Relaxed structures from a DFT study of the gas-phase ligand exchange Ir(acac)(cod) + Si2H6 → IrH(cod) + CH3C(O)CHC(CH3)OSiH2SiH3; acac: acetylacetonate, cod: 1,5-cyclooctadiene

They can include metastable forms and fragments. Learned potentials proposed many of the starting structures.

The products' complex (13 C, 25 H, 1 Ir, 2 O and 2 Si atoms, singlet), relaxed in ωB97X-D3(BJ):
43
pbc="F F F"
Ir 0.159 -0.322 0.299
C -3.79 1.501 -0.365
H -3.774 2.561 -0.663
H -4.64 1.025 -0.877
H -3.919 1.427 0.722
C -2.493 0.838 -0.777
O -1.791 0.422 0.17
C -2.23 0.845 -2.196
H -2.866 1.569 -2.71
C -1.442 0.125 -3.073
C -1.428 0.518 -4.528
H -0.386 0.71 -4.827
H -1.79 -0.325 -5.137
H -2.036 1.408 -4.733
O -0.705 -0.931 -2.86
C 2.232 -0.514 -0.072
H 2.434 -1.033 -1.014
C 1.889 -1.337 1.042
H 1.859 -2.412 0.837
C 2.285 -0.978 2.479
H 2.445 -1.913 3.036
H 3.266 -0.475 2.453
C 1.248 -0.117 3.222
H 1.753 0.587 3.909
H 0.625 -0.766 3.851
C 0.332 0.653 2.288
H -0.676 0.854 2.67
C 0.829 1.527 1.299
H 0.169 2.336 0.974
C 2.325 1.76 1.1
H 2.837 1.657 2.07
H 2.486 2.803 0.789
C 2.952 0.82 0.056
H 2.91 1.303 -0.931
H 4.022 0.643 0.275
Si -0.441 -1.796 -1.382
H 0.536 -2.82 -1.837
H 0.421 0.617 -1.019
H -1.772 -2.46 -1.247
Si -0.776 -2.208 1.48
H -2.26 -2.097 1.618
H -0.254 -2.496 2.849
H -0.546 -3.508 0.76

An intermediate (13 C, 25 H, 1 Ir, 2 O and 2 Si atoms, singlet), relaxed in ωB97X-D3(BJ):
43
pbc="F F F"
Ir 0.541 -0.366 -0.396
C -0.967 3.299 -2.215
H -1.179 2.921 -3.228
H 0.019 3.785 -2.242
H -1.739 4.03 -1.939
C -0.926 2.122 -1.272
O 0.09 1.37 -1.426
C -1.978 1.939 -0.362
H -2.775 2.681 -0.378
C -2.133 0.853 0.523
C -3.383 0.77 1.366
H -4.006 -0.052 0.979
H -3.968 1.699 1.346
H -3.111 0.521 2.402
O -1.32 -0.103 0.68
C 2.31 0.811 0.543
H 2.348 1.699 -0.096
C 1.332 0.762 1.51
H 0.635 1.603 1.569
C 1.337 -0.215 2.673
H 0.88 0.276 3.545
H 2.378 -0.424 2.96
C 0.577 -1.527 2.39
H -0.486 -1.381 2.627
H 0.942 -2.33 3.058
C 0.643 -2.002 0.951
H -0.14 -2.721 0.688
C 1.806 -2.009 0.15
H 1.822 -2.738 -0.666
C 3.184 -1.598 0.668
H 3.946 -2.199 0.15
H 3.259 -1.875 1.73
C 3.513 -0.107 0.468
H 4.271 0.216 1.205
H 3.967 0.029 -0.524
Si -2.672 -0.838 -2.627
H -3.615 -0.755 -1.476
H -2.601 0.516 -3.246
H -3.306 -1.738 -3.635
Si -0.562 -1.636 -2.033
H -0.773 -3.062 -1.615
H 0.165 -1.736 -3.337
H 1.675 -0.49 -1.468

An intermediate (13 C, 25 H, 1 Ir, 2 O and 2 Si atoms, singlet), relaxed in ωB97X-D3(BJ):
43
pbc="F F F"
Ir 0.036 -0.533 0.595
C -4.186 0.559 0.545
H -4.184 1.054 1.528
H -4.836 1.112 -0.145
H -4.588 -0.456 0.69
C -2.767 0.447 0.039
O -1.971 -0.111 0.859
C -2.454 0.939 -1.237
H -3.266 1.388 -1.808
C -1.19 0.88 -1.857
C -1.027 1.437 -3.252
H -1.952 1.884 -3.64
H -0.227 2.193 -3.245
H -0.707 0.623 -3.919
O -0.135 0.392 -1.356
C 0.438 1.041 2.267
H -0.566 1.194 2.675
C 0.743 1.661 1.078
H -0.046 2.249 0.6
C 2.151 1.829 0.532
H 2.197 2.776 -0.026
H 2.849 1.944 1.374
C 2.606 0.686 -0.401
H 3.71 0.639 -0.432
H 2.272 0.907 -1.424
C 2.054 -0.681 -0.045
H 2.126 -1.408 -0.862
C 1.961 -1.201 1.266
H 1.949 -2.291 1.348
C 2.49 -0.474 2.502
H 3.37 0.12 2.215
H 2.859 -1.225 3.216
C 1.442 0.405 3.207
H 0.877 -0.214 3.92
H 1.942 1.19 3.803
Si -0.507 -2.539 -2.655
H 0.767 -1.985 -3.199
H -1.617 -1.69 -3.175
H -0.685 -3.891 -3.263
Si -0.483 -2.619 -0.326
H 0.521 -3.68 0.016
H -1.807 -3.169 0.095
H -0.159 -1.382 1.9
